Relaxed point defects in YTiO3 (Pnma)

Each is one defect in a periodic cell, named by the atoms that it adds and removes. Nearby atoms may have rearranged, and its site needn't be the most stable one. Unless it was free, the lattice is the bulk crystal's, which may come from another functional.

One O vacancy (O47Ti16Y16, net moment 16 μB), relaxed in HSE06:
79
Lattice="0 0 10.6358 -5.6991 7.5892 5.3179 0 -15.1785 -21.2717" pbc="T T T"
O -1.757 -10.941 -16.971
O -0.203 -13.241 -16.617
Y -3.266 -9.493 -16.087
O -1.085 -11.831 -14.307
O -2.591 -9.487 -13.962
Ti -2.844 -11.385 -13.297
Y -0.416 -9.498 -13.201
O -4.615 -8.025 -12.283
O -1.765 -10.938 -11.656
O -1.764 -8.034 -11.663
O -0.243 -13.277 -11.283
Y -3.268 -9.485 -10.76
Ti 0 -11.373 -10.631
Ti -5.685 -7.584 -10.638
O -3.922 -7.145 -9.62
O -3.934 -4.261 -9.586
O -1.075 -11.82 -8.99
O -1.084 -7.129 -9.005
O -2.592 -9.489 -8.639
Y -5.275 -5.683 -8.091
Ti -2.842 -11.385 -7.978
Ti -2.843 -7.584 -7.98
Ti -2.845 -3.805 -7.963
Y -0.432 -9.489 -7.852
O -3.099 -5.698 -7.297
O -4.612 -8.039 -6.967
O -4.62 -3.352 -6.956
O -1.755 -8.044 -6.346
O -1.764 -3.355 -6.323
O -0.244 -5.695 -5.981
Y -3.272 -1.892 -5.448
Ti -5.687 -7.591 -5.328
Y -2.416 -5.678 -5.181
O -5.446 -1.888 -4.655
O -3.917 -7.15 -4.31
O -3.934 -4.231 -4.289
O -1.062 -7.168 -3.687
O -1.072 -4.241 -3.671
O -2.604 -1.899 -3.324
Y -5.261 -5.713 -2.814
Ti -2.836 -7.593 -2.664
Ti -2.885 -3.772 -2.629
Y -0.422 -1.909 -2.542
O -3.086 -5.685 -2.019
O -4.611 -0.451 -1.658
O -1.779 -3.345 -1.003
O -1.745 -0.428 -1.045
O -0.254 -5.685 -0.663
Y -3.221 -1.841 -0.089
Ti -0.001 -7.588 -0.005
Ti -5.657 -3.803 -0.02
Ti -5.688 0 -0.021
Ti -5.693 3.792 0.004
Y -2.432 -5.675 0.114
O -5.428 -1.932 0.596
O -3.918 0.426 1.006
O -3.928 3.343 1.021
O -1.078 -4.227 1.647
O -1.093 0.434 1.623
O -2.602 -1.898 2.043
Y -5.273 1.893 2.536
Ti -2.843 0.009 2.669
Y -0.422 -1.901 2.783
O -3.093 1.898 3.322
O -4.622 -0.445 3.668
O -4.614 4.236 3.674
O -1.753 -0.431 4.303
Ti -5.698 3.795 5.316
Y -2.406 1.915 5.447
O -5.451 5.692 5.973
O -3.923 0.452 6.323
O -3.929 3.354 6.333
O -1.073 0.456 6.939
Y -5.272 1.902 7.845
Ti -2.848 0.003 7.962
O -3.099 1.896 8.633
O -4.613 4.241 8.997
Y -2.418 1.901 10.756
O -5.442 5.694 11.293
